Relaxed structures: Fm-3m NaBr(100) on P-3m1 CaMg2Sb2(0001)

8 cells of NaBr(100) on 7 of CaMg2Sb2(0001), with [01-1] along [1-100]; the film is strained by −2.3% and −3.3% in the plane and +1.2% along its normal. The learned potential PET-MAD placed the film on the substrate, for up to three pairs of terminations. DFT then relaxed up to 6 Å on each side of the interface, with the rest of the substrate held and the rest of the film rigid, and the same atoms of each slab alone.

The interface (56 Br, 21 Ca, 42 Mg, 56 Na and 42 Sb atoms), relaxed in r2SCAN+rVV10:
217
Lattice="0 8.0572 0 -16.2813 -4.0286 0 0 0 56" pbc="T T F"
Mg -13.958 -2.681 7.533
Mg -11.632 1.347 7.533
Mg -6.981 1.347 7.533
Mg -2.329 1.347 7.533
Mg -9.306 5.376 7.533
Mg -4.655 5.376 7.533
Mg -0.003 5.376 7.533
Sb -11.631 -1.34 8.128
Sb -6.979 -1.34 8.128
Sb -13.957 2.689 8.128
Sb -9.305 2.689 8.128
Sb -4.653 2.689 8.128
Sb -0.001 2.689 8.128
Sb -2.327 6.717 8.128
Ca -16.278 -4.027 10.084
Ca -13.952 0.002 10.084
Ca -9.3 0.002 10.084
Ca -4.648 0.002 10.084
Ca -11.626 4.031 10.084
Ca -6.974 4.031 10.084
Ca -2.322 4.031 10.084
Sb -13.955 -2.686 11.911
Sb -11.63 1.343 11.911
Sb -6.978 1.343 11.911
Sb -2.326 1.343 11.911
Sb -9.304 5.371 11.911
Sb -4.652 5.371 11.911
Sb 0 5.371 11.911
Mg -11.63 -1.343 12.838
Mg -6.978 -1.343 12.838
Mg -13.955 2.686 12.838
Mg -9.304 2.686 12.838
Mg -4.652 2.686 12.838
Mg 0 2.686 12.838
Mg -2.326 6.714 12.838
Mg -13.955 -2.686 14.816
Mg -11.63 1.343 14.816
Mg -6.978 1.343 14.816
Mg -2.326 1.343 14.816
Mg -9.304 5.371 14.816
Mg -4.652 5.371 14.816
Mg 0 5.371 14.816
Sb -11.63 -1.343 15.744
Sb -6.978 -1.343 15.744
Sb -13.955 2.686 15.744
Sb -9.304 2.686 15.744
Sb -4.652 2.686 15.744
Sb 0 2.686 15.744
Sb -2.326 6.714 15.744
Ca -13.955 0 17.596
Ca -9.304 0 17.596
Ca -4.652 0 17.596
Ca 0 0 17.596
Ca -11.63 4.029 17.596
Ca -6.978 4.029 17.596
Ca -2.326 4.029 17.596
Sb -13.955 -2.686 19.449
Sb -11.63 1.343 19.449
Sb -6.978 1.343 19.449
Sb -2.326 1.343 19.449
Sb -9.304 5.371 19.449
Sb -4.652 5.371 19.449
Sb 0 5.371 19.449
Mg -11.63 -1.343 20.376
Mg -6.978 -1.343 20.376
Mg -13.955 2.686 20.376
Mg -9.304 2.686 20.376
Mg -4.652 2.686 20.376
Mg 0 2.686 20.376
Mg -2.326 6.714 20.376
Mg -13.955 -2.686 22.354
Mg -11.63 1.343 22.354
Mg -6.978 1.343 22.354
Mg -2.326 1.343 22.354
Mg -9.304 5.371 22.354
Mg -4.652 5.371 22.354
Mg 0 5.371 22.354
Sb -11.63 -1.347 23.293
Sb -6.976 -1.345 23.272
Sb -13.956 2.688 23.269
Sb -9.306 2.687 23.269
Sb -4.656 2.686 23.268
Sb -0.003 2.683 23.277
Sb -2.323 6.715 23.268
Ca -13.974 0.017 25.115
Ca -9.285 0.013 25.113
Ca -4.659 0.004 25.11
Ca -11.63 4.006 25.121
Ca -6.974 4.03 25.123
Ca -2.33 4.034 25.108
Ca -0.008 8.053 25.123
Sb -14.021 -2.662 27.041
Sb -16.213 1.352 27.022
Sb -11.649 1.354 27.022
Sb -7.077 1.353 27.015
Sb -2.462 1.356 27.012
Sb -9.205 5.396 27.048
Sb -4.526 5.382 27.005
Mg -11.608 -1.342 27.528
Mg -6.811 -1.299 27.743
Mg -0.146 2.716 27.69
Mg -13.925 2.731 27.812
Mg -9.376 2.732 27.804
Mg -4.808 2.736 27.763
Mg -2.2 6.764 27.774
Na -11.734 0.944 30.407
Na -15.79 0.968 30.436
Na -7.666 0.967 30.435
Na -3.519 0.957 30.441
Na -3.634 4.984 30.42
Br -5.749 -1.066 30.482
Br -13.757 2.954 30.547
Br -9.7 2.951 30.538
Br -5.556 2.956 30.49
Br -1.44 2.979 30.529
Na -7.769 4.983 30.542
Br -1.6 6.982 30.505
Na -15.711 -3.07 30.594
Na -11.747 5.017 30.638
Br -13.743 -1.009 30.713
Br -9.746 -1.014 30.686
Br -15.807 -3.084 33.526
Na -5.645 -1.049 33.519
Br -15.82 0.986 33.512
Br -11.731 0.992 33.535
Br -7.646 0.981 33.497
Br -3.589 0.958 33.46
Na -1.544 2.985 33.519
Br -7.663 4.976 33.503
Br -3.603 4.994 33.459
Na -13.765 -1.028 33.582
Na -9.707 -1.031 33.57
Na -13.771 2.962 33.603
Na -9.694 2.963 33.594
Na -5.614 2.974 33.552
Br -11.734 4.971 33.553
Na -1.573 6.999 33.568
Na -15.804 -3.062 36.515
Br -13.769 -1.048 36.515
Br -9.698 -1.048 36.515
Br -5.628 -1.048 36.515
Na -15.804 0.966 36.515
Na -11.733 0.966 36.515
Na -7.663 0.966 36.515
Na -3.593 0.966 36.515
Br -13.769 2.981 36.515
Br -9.698 2.981 36.515
Br -5.628 2.98 36.515
Br -1.558 2.981 36.515
Na -11.733 4.995 36.515
Na -7.663 4.995 36.515
Na -3.593 4.995 36.515
Br -1.558 7.009 36.515
Br -15.804 -3.062 39.496
Na -13.769 -1.048 39.496
Na -9.698 -1.048 39.496
Na -5.628 -1.048 39.496
Br -15.804 0.966 39.496
Br -11.733 0.966 39.496
Br -7.663 0.966 39.496
Br -3.593 0.966 39.496
Na -13.769 2.981 39.496
Na -9.698 2.981 39.496
Na -5.628 2.98 39.496
Na -1.558 2.981 39.496
Br -11.733 4.995 39.496
Br -7.663 4.995 39.496
Br -3.593 4.995 39.496
Na -1.558 7.009 39.496
Na -15.804 -3.062 42.477
Br -13.769 -1.048 42.477
Br -9.698 -1.048 42.477
Br -5.628 -1.048 42.477
Na -15.804 0.966 42.477
Na -11.733 0.966 42.477
Na -7.663 0.966 42.477
Na -3.593 0.966 42.477
Br -13.769 2.981 42.477
Br -9.698 2.981 42.477
Br -5.628 2.98 42.477
Br -1.558 2.981 42.477
Na -11.733 4.995 42.477
Na -7.663 4.995 42.477
Na -3.593 4.995 42.477
Br -1.558 7.009 42.477
Br -15.801 -3.064 45.436
Br -15.801 0.964 45.436
Br -11.731 0.964 45.436
Br -7.661 0.964 45.436
Br -3.59 0.964 45.436
Br -11.731 4.993 45.436
Br -7.661 4.993 45.436
Br -3.59 4.993 45.436
Na -13.762 -1.047 45.477
Na -9.692 -1.047 45.477
Na -5.621 -1.047 45.477
Na -13.762 2.982 45.477
Na -9.692 2.982 45.477
Na -5.621 2.982 45.477
Na -1.551 2.982 45.477
Na -1.551 7.01 45.477
Na -15.8 -3.065 48.362
Na -15.8 0.963 48.362
Na -11.73 0.963 48.362
Na -7.66 0.963 48.362
Na -3.589 0.963 48.362
Na -11.73 4.992 48.362
Na -7.66 4.992 48.362
Na -3.589 4.992 48.362
Br -13.766 -1.053 48.51
Br -9.695 -1.052 48.51
Br -5.625 -1.053 48.51
Br -13.766 2.976 48.51
Br -9.695 2.976 48.51
Br -5.625 2.976 48.51
Br -1.555 2.976 48.51
Br -1.555 7.005 48.51

The strained slab of Fm-3m NaBr(100) alone (56 Br and 56 Na atoms), relaxed in r2SCAN+rVV10:
112
Lattice="0 8.0572 0 -16.2813 -4.0286 0 0 0 32" pbc="T T F"
Br -13.769 -1.047 6.99
Br -9.7 -1.046 6.992
Br -5.63 -1.047 6.99
Br -13.77 2.982 6.991
Br -9.698 2.982 6.993
Br -5.628 2.982 6.992
Br -1.558 2.983 6.991
Br -1.558 7.011 6.991
Na -15.805 -3.061 7.141
Na -15.805 0.969 7.143
Na -11.732 0.97 7.14
Na -7.664 0.97 7.141
Na -3.593 0.968 7.141
Na -11.733 4.996 7.14
Na -7.663 4.997 7.142
Na -3.593 4.999 7.142
Na -13.774 -1.046 10.005
Na -9.702 -1.045 10.007
Na -5.632 -1.045 10.006
Na -13.774 2.983 10.008
Na -9.703 2.983 10.013
Na -5.632 2.984 10.008
Na -1.561 2.983 10.006
Na -1.563 7.012 10.008
Br -15.809 -3.061 10.055
Br -15.809 0.969 10.059
Br -11.737 0.969 10.056
Br -7.667 0.969 10.055
Br -3.597 0.968 10.057
Br -11.74 4.998 10.058
Br -7.668 4.997 10.058
Br -3.596 4.997 10.055
Na -15.809 -3.057 13.015
Br -13.774 -1.042 13.015
Br -9.704 -1.042 13.015
Br -5.633 -1.042 13.015
Na -15.809 0.972 13.015
Na -11.739 0.972 13.015
Na -7.668 0.972 13.015
Na -3.598 0.972 13.015
Br -13.774 2.986 13.015
Br -9.704 2.986 13.015
Br -5.633 2.986 13.015
Br -1.563 2.986 13.015
Na -11.739 5 13.015
Na -7.668 5 13.015
Na -3.598 5 13.015
Br -1.563 7.015 13.015
Br -15.809 -3.057 15.996
Na -13.774 -1.042 15.996
Na -9.704 -1.042 15.996
Na -5.633 -1.042 15.996
Br -15.809 0.972 15.996
Br -11.739 0.972 15.996
Br -7.668 0.972 15.996
Br -3.598 0.972 15.996
Na -13.774 2.986 15.996
Na -9.704 2.986 15.996
Na -5.633 2.986 15.996
Na -1.563 2.986 15.996
Br -11.739 5 15.996
Br -7.668 5 15.996
Br -3.598 5 15.996
Na -1.563 7.015 15.996
Na -15.809 -3.057 18.977
Br -13.774 -1.042 18.977
Br -9.704 -1.042 18.977
Br -5.633 -1.042 18.977
Na -15.809 0.972 18.977
Na -11.739 0.972 18.977
Na -7.668 0.972 18.977
Na -3.598 0.972 18.977
Br -13.774 2.986 18.977
Br -9.704 2.986 18.977
Br -5.633 2.986 18.977
Br -1.563 2.986 18.977
Na -11.739 5 18.977
Na -7.668 5 18.977
Na -3.598 5 18.977
Br -1.563 7.015 18.977
Br -15.806 -3.059 21.936
Br -15.806 0.97 21.936
Br -11.736 0.97 21.936
Br -7.666 0.97 21.936
Br -3.595 0.97 21.936
Br -11.736 4.998 21.936
Br -7.666 4.998 21.936
Br -3.595 4.998 21.936
Na -13.767 -1.041 21.977
Na -9.697 -1.041 21.977
Na -5.627 -1.041 21.977
Na -13.767 2.987 21.977
Na -9.697 2.987 21.977
Na -5.627 2.987 21.977
Na -1.556 2.987 21.977
Na -1.556 7.016 21.977
Na -15.806 -3.06 24.862
Na -15.806 0.969 24.862
Na -11.735 0.969 24.862
Na -7.665 0.969 24.862
Na -3.595 0.969 24.862
Na -11.735 4.997 24.862
Na -7.665 4.997 24.862
Na -3.595 4.998 24.862
Br -13.771 -1.047 25.01
Br -9.701 -1.047 25.01
Br -5.63 -1.047 25.01
Br -13.771 2.982 25.01
Br -9.701 2.982 25.01
Br -5.63 2.982 25.01
Br -1.56 2.982 25.01
Br -1.56 7.01 25.01
